Relaxed crystal structures

NiNbO3 (P-1), relaxed in r2SCAN+U:
{"group": "P-1", "cell": {"a": 5.166, "b": 5.058, "c": 5.573, "alpha": 62.42, "beta": 65.85, "gamma": 60.55}, "sites": [["Ni", "2i", 0.1529, 0.1492, 0.0482], ["Nb", "2i", 0.362, 0.313, 0.4544], ["O", "2i", 0.0626, 0.4383, 0.2625], ["O", "2i", 0.239, 0.9315, 0.7633], ["O", "2i", 0.4634, 0.7335, 0.2533]]}

NiTaO3 (P-1), relaxed in r2SCAN+U:
{"group": "P-1", "cell": {"a": 5.184, "b": 5.047, "c": 5.58, "alpha": 62.74, "beta": 65.93, "gamma": 60.14}, "sites": [["Ni", "2i", 0.1499, 0.1477, 0.0514], ["Ta", "2i", 0.3595, 0.3136, 0.4598], ["O", "2i", 0.0603, 0.4401, 0.2643], ["O", "2i", 0.2407, 0.9307, 0.7634], ["O", "2i", 0.4611, 0.7303, 0.2556]]}

PtVO3 (P-1), relaxed in r2SCAN+U:
{"group": "P-1", "cell": {"a": 4.822, "b": 5.616, "c": 6.677, "alpha": 50.34, "beta": 61.39, "gamma": 60.01}, "sites": [["Pt", "2i", 0.137, 0.1699, 0.0264], ["V", "2i", 0.3522, 0.3159, 0.474], ["O", "2i", 0.0723, 0.5115, 0.2817], ["O", "2i", 0.2768, 0.899, 0.6865], ["O", "2i", 0.4447, 0.767, 0.2759]]}

PdVO3 (P-1), relaxed in r2SCAN+U:
{"group": "P-1", "cell": {"a": 4.805, "b": 5.464, "c": 6.575, "alpha": 51.64, "beta": 62, "gamma": 60.71}, "sites": [["Pd", "2i", 0.1394, 0.1689, 0.031], ["V", "2i", 0.351, 0.3227, 0.4694], ["O", "2i", 0.0697, 0.5141, 0.2808], ["O", "2i", 0.2771, 0.9005, 0.6867], ["O", "2i", 0.4532, 0.7605, 0.2756]]}

PtTiO3 (P-1), relaxed in r2SCAN+U:
{"group": "P-1", "cell": {"a": 4.955, "b": 5.664, "c": 6.914, "alpha": 48.92, "beta": 59.42, "gamma": 58.65}, "sites": [["Pt", "2i", 0.1424, 0.1722, 0.0183], ["Ti", "2i", 0.3618, 0.3331, 0.4568], ["O", "2i", 0.05, 0.5215, 0.2901], ["O", "2i", 0.2789, 0.896, 0.6976], ["O", "2i", 0.4349, 0.7733, 0.2782]]}

NiTaO3 (P-1), relaxed in r2SCAN+U:
{"group": "P-1", "cell": {"a": 5.615, "b": 5.237, "c": 5.362, "alpha": 71.1, "beta": 77.48, "gamma": 56.05}, "sites": [["Ni", "2i", 0.1537, 0.1312, 0.0325], ["Ta", "2i", 0.3321, 0.3621, 0.4599], ["O", "2i", 0.014, 0.4483, 0.2769], ["O", "2i", 0.3771, 0.9458, 0.7208], ["O", "2i", 0.376, 0.7173, 0.3015]]}
